Relaxed point defects in SiC (P3m1)

Each is one defect in a periodic cell, named by the atoms that it adds and removes. Nearby atoms may have rearranged, and its site needn't be the most stable one. Unless it was free, the lattice is the bulk crystal's, which may come from another functional.

One interstitial P atom (C90PSi90, charge +2, atomic moments summing to 0.6 μB), loosely relaxed in r2SCAN:
181
Lattice="9.2341 0 0 4.6171 7.997 0 0 0 25.182" pbc="T T T"
Si 1.53 2.651 0.013
Si 4.608 2.651 0.014
Si 7.686 2.651 0.013
Si 6.147 5.317 0.014
Si 9.227 5.317 0.015
Si 12.302 5.317 0.015
Si 4.608 7.982 0.013
Si 7.687 7.983 0.014
Si 10.764 7.982 0.014
C 1.54 2.66 1.896
C 4.617 2.659 1.897
C 7.696 2.659 1.896
C 3.078 5.326 1.898
C 6.157 5.326 1.897
C 9.236 5.326 1.898
C 4.617 7.991 1.896
C 7.696 7.991 1.897
C 10.774 7.991 1.898
Si 3.082 1.775 2.519
Si 6.161 1.775 2.519
Si 9.239 1.775 2.517
Si 4.62 4.44 2.517
Si 7.7 4.44 2.517
Si 10.778 4.44 2.52
Si 6.16 7.107 2.517
Si 9.238 7.106 2.52
Si 12.317 7.106 2.52
C 3.092 1.785 4.414
C 6.171 1.785 4.415
C 9.25 1.785 4.412
C 4.63 4.449 4.411
C 7.71 4.449 4.412
C 10.788 4.45 4.415
C 6.17 7.116 4.412
C 9.248 7.115 4.417
C 12.327 7.116 4.416
Si 0.014 0.007 5.021
Si 3.089 0.007 5.021
Si 6.169 0.006 5.021
Si 1.552 2.671 5.02
Si 4.629 2.672 5.021
Si 7.71 2.671 5.02
Si 3.091 5.336 5.022
Si 6.167 5.336 5.014
Si 9.247 5.335 5.021
C 0.018 0.013 6.919
C 3.092 0.011 6.918
C 6.173 0.01 6.915
C 1.557 2.677 6.92
C 4.634 2.675 6.92
C 7.716 2.674 6.918
C 3.095 5.342 6.92
C 6.171 5.34 6.904
C 9.251 5.339 6.918
Si 1.553 0.902 7.531
Si 4.634 0.894 7.527
Si 7.709 0.896 7.532
Si 3.093 3.563 7.528
Si 6.177 3.565 7.519
Si 9.252 3.561 7.53
Si 4.638 6.231 7.522
Si 7.705 6.225 7.515
Si 10.787 6.231 7.528
C 4.633 0.896 9.431
C 7.71 0.897 9.441
C 3.1 3.569 9.448
C 6.185 3.569 9.418
C 4.644 6.237 9.422
C 7.702 6.226 9.407
C 10.788 6.233 9.432
C 1.556 0.91 9.456
C 9.257 3.565 9.455
Si 0.017 0.012 10.038
Si 6.172 0.012 10.048
Si 1.567 2.69 10.023
Si 4.662 2.682 10.01
Si 7.713 2.676 10.036
Si 6.177 5.343 10.033
Si 3.112 5.365 10.015
Si 9.238 5.362 10.016
Si 7.718 7.991 10.014
C 0.028 0.016 11.948
C 4.687 2.697 11.892
C 7.721 2.687 11.946
C 6.179 5.343 11.933
C 3.133 5.387 11.9
C 9.218 5.381 11.905
C 7.713 7.977 11.902
C 6.175 0.017 11.955
C 1.588 2.713 12.079
Si 3.246 1.717 12.442
Si 9.203 1.762 12.535
Si 10.793 4.662 12.464
Si 6.191 1.792 12.581
Si 4.648 4.465 12.559
Si 7.711 4.466 12.575
Si 6.179 7.109 12.571
Si 9.249 7.137 12.593
Si 12.336 7.142 12.586
Si 1.746 2.857 14.05
C 3.26 1.756 14.298
C 10.796 4.605 14.348
C 6.187 1.786 14.48
C 9.184 1.778 14.49
C 4.631 4.454 14.465
C 7.712 4.454 14.477
C 6.16 7.093 14.462
C 9.219 7.13 14.495
C 12.318 7.118 14.488
Si 3.035 0.016 15.144
Si 6.151 0.001 15.125
Si 4.666 2.684 15.102
Si 7.663 2.703 15.142
Si 3.101 5.347 15.109
Si 6.164 5.328 15.116
Si 9.226 5.347 15.114
Si 4.622 7.918 15.145
P 1.339 1.788 15.771
C 4.576 2.633 16.988
C 7.667 2.643 17.018
C 6.138 5.305 17.004
C 9.227 5.293 16.999
C 12.28 5.286 16.992
C 10.757 7.973 17.009
C 13.808 7.942 17.053
C 7.699 7.956 17.054
C 10.687 2.618 17.263
Si 10.753 6.193 17.648
Si 4.605 0.855 17.663
Si 7.658 0.856 17.669
Si 3.062 3.528 17.671
Si 6.116 3.528 17.653
Si 9.148 3.557 17.72
Si 4.585 6.156 17.665
Si 7.683 6.174 17.658
Si 1.524 0.736 17.814
C 4.594 0.861 19.537
C 7.67 0.86 19.541
C 3.049 3.517 19.54
C 6.123 3.522 19.531
C 4.591 6.176 19.541
C 7.669 6.181 19.538
C 10.75 6.188 19.526
C 1.512 0.822 19.628
C 9.189 3.531 19.573
Si 3.059 1.74 20.198
Si 6.128 1.746 20.181
Si 9.197 1.744 20.204
Si 4.585 4.402 20.186
Si 7.654 4.411 20.198
Si 10.742 4.414 20.183
Si 6.128 7.042 20.217
Si 9.208 7.075 20.175
Si 12.285 7.074 20.177
C 3.055 1.747 22.072
C 6.131 1.748 22.063
C 9.206 1.747 22.076
C 4.59 4.409 22.066
C 7.663 4.413 22.073
C 10.748 4.413 22.063
C 6.13 7.063 22.085
C 9.208 7.077 22.06
C 12.288 7.078 22.061
Si 1.517 0.858 22.696
Si 4.598 0.861 22.694
Si 7.672 0.861 22.696
Si 3.055 3.527 22.697
Si 6.132 3.526 22.698
Si 9.21 3.529 22.696
Si 4.592 6.187 22.701
Si 7.675 6.189 22.703
Si 10.752 6.194 22.691
C 1.527 0.87 24.573
C 4.605 0.87 24.573
C 7.681 0.869 24.573
C 3.064 3.537 24.574
C 6.142 3.536 24.574
C 9.222 3.538 24.573
C 4.601 6.2 24.576
C 7.685 6.201 24.577
C 10.76 6.203 24.571
